Relaxed point defects in CdMgSe2 (P-4m2)

Each is one defect in a periodic cell, named by the atoms that it adds and removes. Nearby atoms may have rearranged, and its site needn't be the most stable one. Unless it was free, the lattice is the bulk crystal's, which may come from another functional.

One Cd vacancy (Cd15Mg16Se32), relaxed in r2SCAN+rVV10:
63
Lattice="-8.5248 -8.5248 0 8.5248 -8.5248 0 0 25.5744 11.9623" pbc="T T T"
Cd -4.262 -4.262 0.168
Cd 4.262 -4.262 0.168
Se 0 -10.676 1.566
Se -4.296 -6.475 1.569
Se 4.296 -6.475 1.569
Se 0 -6.373 1.566
Se -4.229 -2.05 1.569
Se 4.229 -2.05 1.569
Se 0 -1.213 1.604
Se 0 1.213 1.604
Mg -2.169 -6.386 2.985
Mg 2.169 -6.386 2.985
Mg -6.355 -2.139 2.985
Mg 6.355 -2.139 2.985
Mg -2.105 -1.93 3.022
Mg 2.105 -1.93 3.022
Mg -2.105 1.93 3.022
Mg 2.105 1.93 3.022
Se -2.094 -4.181 4.31
Se 2.094 -4.181 4.31
Se -2.094 4.181 4.31
Se 2.094 4.181 4.31
Se -6.428 0 4.408
Se 6.428 0 4.408
Se -2.203 0 4.663
Se 2.203 0 4.663
Cd 0 -4.25 5.943
Cd -4.262 4.262 5.857
Cd 0 4.25 5.943
Cd 4.262 4.262 5.857
Cd 0 8.525 6.027
Cd 0 0 6.111
Cd -4.126 8.525 6.102
Cd 4.126 8.525 6.102
Se -4.202 6.322 7.529
Se 4.202 6.322 7.529
Se 0 6.354 7.52
Se -4.202 10.727 7.529
Se 0 10.696 7.52
Se 4.202 10.727 7.529
Se 0 2.184 7.601
Se 0 14.866 7.601
Mg -6.334 10.664 8.945
Mg 6.334 10.664 8.945
Mg -2.191 14.911 8.945
Mg 2.191 14.911 8.945
Mg -2.099 6.492 9.015
Mg 2.099 6.492 9.015
Mg -2.099 10.557 9.015
Mg 2.099 10.557 9.015
Se -6.302 12.81 10.407
Se -2.223 12.765 10.407
Se 2.223 12.765 10.407
Se 6.302 12.81 10.407
Se -2.136 17.05 10.379
Se 2.136 17.05 10.379
Se -1.935 8.525 10.463
Se 1.935 8.525 10.463
Cd 0 13.139 11.616
Cd 0 20.96 11.616
Cd -4.397 17.05 11.792
Cd 4.397 17.05 11.792
Cd 0 17.05 11.942
